Computed properties of VFeZn (P4/nmm)

VFeZn was derived from VRuZn (P4/nmm; itself a constructed crystal) by replacing Ru by Fe.

Method
Structure relaxed by r2SCAN in our DFT code. Relaxed separately: the hybrid HSE06 (our DFT code) and PBEsol (our DFT code).

Computing times, on virtual CPUs of a shared AMD EPYC server
Method | k-points | One run
r2SCAN (our DFT code) | 12×12×4 | 44 s on 1 CPU
PBEsol (our DFT code) | 12×12×4 | 28 s on 1 CPU
r2SCAN (our DFT code, second run) | 12×12×4 | 80 s on 1 CPU
HSE03 (our DFT code) | 10×10×3 | 69 s on 2 CPUs
HSE06 (our DFT code) | 10×10×3 | 72 s on 2 CPUs
RPA@r2SCAN (VASP) | n/a | not given
One run is the wall time to compute the 6-atom cell from scratch, at fixed geometry with those k-points, plus any analysis of its bands, orbitals and charges, which differs between methods. The RPA's time for a cell covers about twenty starts of its program, on the primitive cell and several k-meshes, which count as one run.

The properties listed below are for a state with no moment on Fe. HSE06 tends to make a metal's bands too wide and its moments too large, so a GGA is often nearer to measurement. The density of states is a broadened average over interpolated bands, and can be 20% or more from the value at the Fermi level itself. A review of the runs doubts the formation energy and density of states from r2SCAN (our DFT code), r2SCAN (our DFT code, second run), HSE03 (our DFT code) and HSE06 (our DFT code), as a missing or small moment may come from starting with too little spin, or none.

Structure
The crystal is tetragonal (P4/nmm). Its primitive cell in JSON:
{"lattice_angstrom": [[2.8647, 0.0, 0.0], [0.0, 2.8647, 0.0], [0.0, 0.0, 8.8875]], "species": ["V", "V", "Zn", "Zn", "Fe", "Fe"], "fractional": [[0.5, 0.0, 0.0925], [0.0, 0.5, 0.9075], [0.5, 0.0, 0.4068], [0.0, 0.5, 0.5932], [0.5, 0.0, 0.7705], [0.0, 0.5, 0.2295]]}

Properties
Formation energy (eV/atom): r2SCAN gives 0.019, HSE06 gives 0.274, PBEsol gives −0.166
Volume per atom (Å³): r2SCAN gives 12.16, HSE06 gives 12.25, PBEsol gives 11.98
Bulk modulus (GPa): HSE06 gives 165, PBEsol gives 179
Density of states at E_F (states/eV per atom): r2SCAN gives 0.55, HSE06 gives 0.38, PBEsol gives 0.58
Shear modulus (GPa): HSE06 gives 114, PBEsol gives 98
Debye temperature from elasticity (K): HSE06 gives 546, PBEsol gives 509

It has no band gap in r2SCAN, and the states at the Fermi level are mainly Fe d and V d. It has none in HSE03 or HSE06 either. The machine-learned potential SevenNet-0 disagrees on the shear modulus, giving 38 GPa.

Stability
At 0 K, r2SCAN finds no imaginary vibration at the zone centre. The RPA's numerical error is about 5 meV per atom in a crystal with a clear gap and 15 in one without, or at times three times that, so it doesn't resolve smaller differences. Its formation energies count from magnetic elements whose own energies can be 0.1 to 0.2 eV per atom off. In RPA@r2SCAN (VASP), at the r2SCAN geometry, this crystal's formation energy from the elements is −0.102 eV/atom.